Relaxed structures from a DFT study of AlH2(N(CH3)2) adsorbed on Al/Co-terminated CoAl(110)

They can include metastable forms and reference structures, such as a clean host or a free molecule. Learned potentials proposed many of the starting structures, and made any amorphous part.

A slab (Al33C2Co32H8N), relaxed in rev-vdW-DF2 with the first 32 atoms held:
76
Lattice="9.8332 0 0 -3.2777 9.2708 0 0 0 25" pbc="T T F"
Al 0 0 6
Co 2.458 0 6
Al 4.917 0 6
Co 7.375 0 6
Co -0.819 2.318 6
Al 1.639 2.318 6
Co 4.097 2.318 6
Al 6.555 2.318 6
Al -1.639 4.635 6
Co 0.819 4.635 6
Al 3.278 4.635 6
Co 5.736 4.635 6
Co -2.458 6.953 6
Al 0 6.953 6
Co 2.458 6.953 6
Al 4.917 6.953 6
Co 0.819 1.159 8.007
Al 3.278 1.159 8.007
Co 5.736 1.159 8.007
Al 8.194 1.159 8.007
Al 0 3.477 8.007
Co 2.458 3.477 8.007
Al 4.917 3.477 8.007
Co 7.375 3.477 8.007
Co -0.819 5.794 8.007
Al 1.639 5.794 8.007
Co 4.097 5.794 8.007
Al 6.555 5.794 8.007
Al -1.639 8.112 8.007
Co 0.819 8.112 8.007
Al 3.278 8.112 8.007
Co 5.736 8.112 8.007
Co 7.355 0.01 10.008
Al 1.639 2.318 10.006
Co 4.114 2.303 10.008
Al 6.555 2.318 10.036
Co 8.997 2.333 10.008
Al -1.634 4.643 10.027
Co 0.813 4.637 9.995
Al 3.271 4.641 10.011
Co 5.756 4.625 10.008
Co -2.454 6.948 9.995
Al 0 6.953 10.024
Co 2.454 6.958 9.995
Al 4.917 6.953 10.006
Al -3.27 9.266 10.011
Co -0.813 9.269 9.995
Al 1.634 9.264 10.027
Co 0.842 1.16 11.93
Co 2.436 3.475 11.93
Co 4.091 5.816 11.93
Co 5.743 8.09 11.93
Al 8.261 1.112 12.049
Al 4.85 3.523 12.049
Co -0.814 5.802 11.953
Co 0.814 8.104 11.953
Co 5.724 1.142 12.076
Al 3.261 1.175 12.117
Al 0.017 3.46 12.118
Co 7.387 3.493 12.076
Al 1.645 5.79 12.145
Al 6.535 5.804 12.118
Al -1.645 8.116 12.145
Al 3.299 8.101 12.118
H 5.435 0.744 13.529
H 7.665 3.897 13.53
Al 6.557 2.316 13.91
N 6.558 2.315 15.691
H 5.335 0.599 15.865
H 7.782 4.03 15.866
C 5.856 1.331 16.499
C 7.26 3.298 16.5
H 6.556 0.776 17.152
H 5.103 1.812 17.152
H 8.013 2.816 17.152
H 6.56 3.853 17.153

A slab (Al33C2Co32H8N), relaxed in rev-vdW-DF2 with the first 32 atoms held:
76
Lattice="9.8332 0 0 -3.2777 9.2708 0 0 0 25" pbc="T T F"
Al 0 0 6
Co 2.458 0 6
Al 4.917 0 6
Co 7.375 0 6
Co -0.819 2.318 6
Al 1.639 2.318 6
Co 4.097 2.318 6
Al 6.555 2.318 6
Al -1.639 4.635 6
Co 0.819 4.635 6
Al 3.278 4.635 6
Co 5.736 4.635 6
Co -2.458 6.953 6
Al 0 6.953 6
Co 2.458 6.953 6
Al 4.917 6.953 6
Co 0.819 1.159 8.007
Al 3.278 1.159 8.007
Co 5.736 1.159 8.007
Al 8.194 1.159 8.007
Al 0 3.477 8.007
Co 2.458 3.477 8.007
Al 4.917 3.477 8.007
Co 7.375 3.477 8.007
Co -0.819 5.794 8.007
Al 1.639 5.794 8.007
Co 4.097 5.794 8.007
Al 6.555 5.794 8.007
Al -1.639 8.112 8.007
Co 0.819 8.112 8.007
Al 3.278 8.112 8.007
Co 5.736 8.112 8.007
Co 2.458 0.006 9.984
Co 7.37 0.004 9.996
Al 9.827 0.004 10.012
Al 1.633 2.318 9.994
Co 4.098 2.311 9.995
Al 6.549 2.314 10.019
Co 9.004 2.321 9.994
Al -1.637 4.634 10.028
Al 3.281 4.632 10.023
Co 5.746 4.631 9.991
Co 0.819 4.663 10.037
Co -2.444 6.943 10.001
Co 2.45 6.939 10.022
Al 0.006 6.956 10.04
Al 4.917 6.957 9.993
Al 1.638 9.268 10.018
Co 0.814 1.189 11.927
Co 5.723 1.154 11.95
Co 2.451 3.427 11.91
Co 7.357 3.461 11.939
Co 4.144 5.813 11.909
Co 5.711 8.102 11.922
Co 0.798 8.098 11.974
Al 8.192 1.147 12.139
Al -0.002 3.486 12.086
Al 4.897 3.479 12.126
Co -0.834 5.803 12.054
Al 6.563 5.809 12.124
Al 3.251 8.112 12.118
Al -1.677 8.161 12.06
Al 3.274 1.125 12.17
Al 1.746 5.739 12.42
H -1.067 5.518 13.545
Al 0.033 7.021 14.043
N 1.564 5.887 14.461
H 0.42 4.107 14.741
H 2.853 7.566 14.724
H 3.596 5.991 15.116
H 2.146 3.958 15.163
C 1.274 4.635 15.189
C 2.662 6.577 15.169
H -0.672 7.595 15.36
H 1.026 4.852 16.243
H 2.397 6.729 16.23
